Relaxed structures: β-Al0.25Ga1.75O3/β-Al0.75In0.25GaO3 on β-Al0.5Ga1.5O3(001)

Each layer is strained to the substrate's lattice, and an alloy is one ordered cell. In a superlattice, the layers' middles were held while the interfaces relaxed.

A superlattice of the two layers (Al11Ga27In2O60), relaxed in r2SCAN:
100
Lattice="12.142 0 0 0 3.007 0 5.2592 0 28.2775" pbc="T T T"
O 1.882 0 0.604
O 7.847 1.504 0.663
Ga 10.744 0 1.143
Ga 4.691 1.504 1.104
O 5.706 0 1.414
O 11.741 1.504 1.469
Al 7.532 0 1.783
Ga 1.506 1.504 1.771
O 9.367 0 2.409
O 3.39 1.504 2.449
O 7.365 1.504 3.12
O 1.332 0 3.175
Ga 9.237 1.504 3.827
Ga 3.218 0 3.865
O 5.112 0 4.202
O 11.128 1.504 4.183
Ga 12.14 0 4.475
Ga 6.112 1.504 4.513
O 8.855 0 4.999
O 2.842 1.504 5.035
O 12.603 0 6.243
O 6.503 1.504 6.306
Ga 9.332 0 6.769
Ga 3.336 1.504 6.802
O 4.345 0 7.09
O 10.336 1.504 7.065
Al 6.17 0 7.415
Ga 12.247 1.504 7.405
O 7.988 0 8.06
O 1.994 1.504 8.098
O 12.077 0 8.803
O 5.985 1.504 8.761
Ga 1.825 0 9.504
Ga 7.849 1.504 9.467
O 3.719 0 9.841
O 9.744 1.504 9.81
Ga 10.748 0 10.115
Ga 4.729 1.504 10.162
O 7.468 0 10.647
O 13.611 1.504 10.683
O 11.206 0 11.886
O 5.151 1.504 11.961
Ga 7.929 0 12.432
Ga 14.104 1.504 12.451
O 8.94 1.504 12.707
O 2.991 0 12.756
Al 4.837 0 13.088
Ga 10.842 1.504 13.05
O 12.749 1.504 13.745
O 6.633 0 13.787
O 4.676 1.504 14.446
O 10.71 0 14.46
Al 12.536 0 15.081
Al 6.508 1.504 15.175
O 14.372 0 15.425
O 8.368 1.504 15.466
Ga 3.265 1.504 15.669
Ga 9.379 0 15.803
O 12.168 1.504 16.174
O 6.253 0 16.299
O 3.885 1.504 17.377
O 9.834 0 17.6
Ga 12.477 1.504 17.97
Ga 6.662 0 18.111
O 13.472 0 18.274
O 7.686 1.504 18.418
In 15.535 0 18.732
Al 9.479 1.504 18.75
O 11.27 1.504 19.4
O 5.431 0 19.536
O 9.324 0 20.098
O 15.473 1.504 20.283
Al 11.128 0 20.731
Al 5.22 1.504 20.907
O 12.974 0 21.051
O 7.056 1.504 21.203
Ga 13.979 1.504 21.383
Ga 8.057 0 21.494
O 10.79 1.504 21.843
O 4.929 0 22.009
O 14.632 1.504 23.064
O 8.496 0 23.293
Ga 11.105 1.504 23.646
Ga 5.309 0 23.809
O 12.102 0 23.939
O 6.33 1.504 24.113
In 14.143 0 24.416
Al 8.137 1.504 24.437
O 9.925 1.504 25.098
O 16.19 0 25.189
O 7.994 0 25.796
O 14.093 1.504 25.98
Al 9.819 0 26.454
Al 15.966 1.504 26.54
O 11.674 0 26.755
O 5.653 1.504 26.85
Ga 6.663 0 27.11
Ga 12.653 1.504 27.174
O 15.644 0 27.633
O 9.535 1.504 27.583
